Relaxed surfaces of TaNb4S4 (I4/m)

Miller indices refer to the conventional cell with roughly a = 9.7 Å, c = 3.3 Å. A slab's termination, or an adsorbate's site, needn't be the most stable one. Unless it was free, the lattice is the bulk crystal's, which may come from another functional.

A (110) slab (8 Nb, 8 S and 2 Ta atoms), relaxed in r2SCAN:
18
Lattice="3.321 0 0 1.6605 6.8416 0 0 0 26.3276" pbc="T T F"
S 1.66 5.578 7.429
Nb 1.66 0.639 7.739
S 3.32 2.465 8.124
Nb 3.32 4.666 9.203
Ta 3.32 0.02 9.771
Nb 1.66 2.264 10.175
S 1.661 4.598 11.147
S 3.32 1.509 11.999
Nb 3.32 6.401 12.037
Nb 3.322 0.441 14.291
S 3.322 5.333 14.329
S 1.66 2.244 15.18
Nb 1.661 4.578 16.153
Ta 3.322 6.822 16.557
Nb 3.322 2.176 17.125
S 3.322 4.376 18.204
Nb 1.661 6.203 18.589
S 1.661 1.264 18.898

A (120) slab (40 Nb, 40 S and 10 Ta atoms), relaxed in r2SCAN:
90
Lattice="6.642 0 0 0 21.635 0 0 0 28.8231" pbc="T T F"
S 0.002 21.096 6.837
S 3.325 21.102 6.837
Nb 1.662 1.015 8.045
Nb 4.987 1.027 8.051
Nb 1.664 20.186 8.608
Nb 4.983 20.189 8.607
S 1.667 5.853 9.202
S 0.009 2.666 9.272
S 3.319 2.664 9.272
S 4.984 5.989 9.683
Ta 0.004 0.161 10.069
Ta 3.323 0.163 10.068
S 0.006 19.219 10.39
S 3.322 19.222 10.393
Nb 0.213 7.521 10.498
Nb 3.121 7.526 10.5
Nb 0.185 4.636 10.926
Nb 3.145 4.634 10.923
Nb 4.989 2.103 11.13
Nb 1.66 2.102 11.162
S 4.992 9.023 11.583
S 1.657 9.089 11.761
S 3.325 12.118 11.864
S 0.004 12.391 11.852
Nb 1.663 20.524 11.917
Nb 4.984 20.522 11.908
Ta 4.984 6.494 12.261
Ta 1.672 6.496 12.443
S 3.332 0.749 12.649
Nb 1.879 14.06 12.552
Nb 4.77 14.064 12.554
S 6.637 0.752 12.653
S 4.985 3.961 12.797
S 1.663 3.909 12.9
Nb 5.078 10.944 13.392
Nb 1.565 10.958 13.414
S 3.332 15.861 13.423
S 6.641 15.644 13.489
Nb 3.394 8.396 13.601
Nb 6.579 8.362 13.587
S 4.992 18.852 13.698
S 1.65 18.859 13.752
Nb 3.403 5.257 14.296
Nb 6.572 5.255 14.293
Ta 6.636 13.108 14.337
Ta 3.333 12.835 14.432
Nb 3.396 20.688 14.475
Nb 6.566 20.687 14.473
S 1.676 7.085 15.017
S 4.977 7.092 15.07
Nb 6.575 17.547 15.168
Nb 3.39 17.582 15.181
S 6.636 10.083 15.344
S 3.327 10.3 15.28
Nb 1.763 14.985 15.354
Nb 4.889 15 15.375
S 1.663 0.4 15.868
S 4.983 0.348 15.971
S 3.332 3.557 16.116
S 6.637 3.559 16.119
Nb 1.448 11.884 16.217
Nb 5.199 11.88 16.215
Ta 1.654 19.448 16.326
Ta 4.984 19.45 16.507
Nb 1.664 5.42 16.851
Nb 4.984 5.421 16.861
S 3.322 13.553 16.916
S 0.002 13.825 16.904
S 1.669 16.855 17.007
S 4.976 16.92 17.186
Nb 1.666 2.206 17.607
Nb 4.98 2.205 17.639
Nb 0.181 21.309 17.846
Nb 3.142 21.308 17.843
Nb 0.205 18.418 18.268
Nb 3.113 18.423 18.27
S 0.005 6.721 18.375
S 3.321 6.725 18.378
Ta 0.003 4.145 18.7
Ta 3.322 4.147 18.7
S 4.984 19.955 19.085
S 0.007 1.644 19.496
S 3.318 1.643 19.497
S 1.66 20.091 19.567
Nb 1.662 5.758 20.161
Nb 4.985 5.755 20.162
Nb 1.664 3.294 20.723
Nb 4.982 3.282 20.718
S 0.002 4.845 21.931
S 3.324 4.846 21.932

A (310) slab (32 Nb, 32 S and 8 Ta atoms), relaxed in r2SCAN:
72
Lattice="6.642 0 0 1.6605 15.2983 0 0 0 28.7276" pbc="T T F"
S 1.67 7.974 7.131
S 4.987 7.968 7.127
Nb 3.326 6.076 7.706
Nb 6.652 6.071 7.706
S 1.661 4.129 8.262
S 4.995 4.133 8.256
Nb 3.331 8.197 9.095
Nb 6.647 8.198 9.096
Ta 1.66 6.149 9.89
Ta 4.996 6.148 9.89
S 3.329 1.504 10.185
Nb 3.33 3.947 10.229
Nb 6.647 3.91 10.242
S 6.645 1.396 10.331
Nb 3.482 14.895 10.71
Nb 6.489 14.894 10.703
S 1.665 8.489 11.097
S 4.992 8.493 11.098
S 1.669 13.167 11.273
S 4.978 12.992 11.414
Nb 3.333 6.76 12.043
S 1.671 4.728 12.075
S 4.984 4.728 12.078
Nb 6.646 6.763 12.057
Nb 1.728 2.193 12.168
Nb 4.925 2.193 12.168
Ta 6.645 0.035 12.75
Ta 4.988 15.256 12.854
Nb 6.728 13.08 13.347
Nb 3.238 13.087 13.363
S 6.669 10.626 13.484
S 3.324 10.614 13.591
Nb 1.607 8.637 13.657
Nb 5.053 8.649 13.653
S 3.322 2.281 14.143
S 6.651 2.329 14.095
S 3.334 6.89 14.548
S 6.647 6.842 14.596
Nb 1.603 0.522 15.038
Nb 5.049 0.534 15.033
S 4.993 13.855 15.099
S 1.648 13.843 15.207
Nb 1.589 11.389 15.344
Nb 5.079 11.382 15.327
Ta 3.329 9.214 15.837
Ta 6.654 9.137 15.94
Nb 1.732 6.978 16.523
Nb 4.929 6.978 16.523
Nb 3.323 2.411 16.647
Nb 6.653 2.408 16.634
S 1.672 4.443 16.612
S 4.985 4.443 16.616
S 3.339 11.477 17.276
S 6.648 11.302 17.418
S 1.664 0.678 17.593
S 4.991 0.682 17.593
Nb 1.828 9.576 17.988
Nb 4.835 9.575 17.98
Nb 6.652 5.261 18.448
S 6.653 7.775 18.36
Nb 3.326 5.224 18.462
S 3.327 7.667 18.505
Ta 1.66 3.023 18.801
Ta 4.996 3.022 18.8
Nb 3.325 0.974 19.596
Nb 6.652 0.973 19.595
S 1.661 5.038 20.435
S 4.995 5.042 20.429
Nb 3.331 3.095 20.985
Nb 6.646 3.101 20.985
S 1.67 1.203 21.564
S 4.986 1.197 21.56

A (130) slab (32 Nb, 32 S and 8 Ta atoms), relaxed in r2SCAN:
72
Lattice="6.642 0 0 1.6605 15.2983 0 0 0 29.4797" pbc="T T F"
S 1.664 15.148 6.924
S 4.992 15.144 6.929
Nb 1.668 1.216 8.329
Nb 4.989 1.23 8.346
Nb 3.326 14.002 8.545
Nb 6.65 13.998 8.567
S 3.326 2.685 9.765
S 6.651 2.69 9.764
S 1.668 5.865 10.05
Ta 0.013 0.098 10.226
Ta 3.323 0.098 10.227
S 1.664 12.796 10.188
S 4.992 12.8 10.188
S 4.99 5.945 10.553
Nb 4.989 1.88 11.539
Nb 3.121 7.379 11.528
Nb 6.858 7.381 11.529
Nb 1.666 1.9 11.556
Nb 3.142 4.454 11.623
Nb 6.837 4.454 11.622
Nb 3.326 13.856 11.875
Nb 6.652 13.898 11.879
S 4.984 8.761 12.749
S 3.321 0.334 12.853
S 6.656 0.336 12.855
S 1.674 8.803 12.937
Ta 4.983 6.158 13.165
Ta 1.671 6.131 13.347
S 4.986 3.562 13.39
S 3.331 11.929 13.408
S 1.666 3.495 13.489
S 6.647 11.939 13.464
Nb 1.75 13.674 14.408
Nb 4.906 13.678 14.404
Nb 3.392 7.902 14.703
Nb 6.581 7.88 14.688
Nb 1.735 10.478 14.741
Nb 4.924 10.456 14.727
Nb 3.41 4.68 15.025
Nb 6.566 4.684 15.022
S 6.65 14.863 15.94
S 1.668 6.419 15.966
S 4.984 6.429 16.022
S 3.329 14.796 16.04
Ta 6.645 12.226 16.083
Ta 3.332 12.199 16.264
S 6.642 9.555 16.492
S 3.334 2.726 16.577
S 6.641 2.724 16.574
S 3.331 9.597 16.681
Nb 1.664 4.46 17.551
Nb 4.99 4.502 17.555
Nb 5.174 13.904 17.807
Nb 8.121 13.903 17.807
Nb 1.666 1.18 17.891
Nb 4.989 1.16 17.874
Nb 1.458 10.977 17.9
Nb 5.194 10.979 17.901
S 3.325 12.412 18.877
Ta 3.332 2.961 19.202
Ta 6.642 2.962 19.203
S 3.323 5.558 19.241
S 6.651 5.561 19.241
S 6.648 12.493 19.379
S 3.329 0.374 19.664
S 6.646 0.369 19.665
Nb 1.665 4.36 20.862
Nb 4.989 4.356 20.885
Nb 1.666 1.83 21.083
Nb 4.987 1.843 21.101
S 3.324 3.214 22.5
S 6.651 3.21 22.505
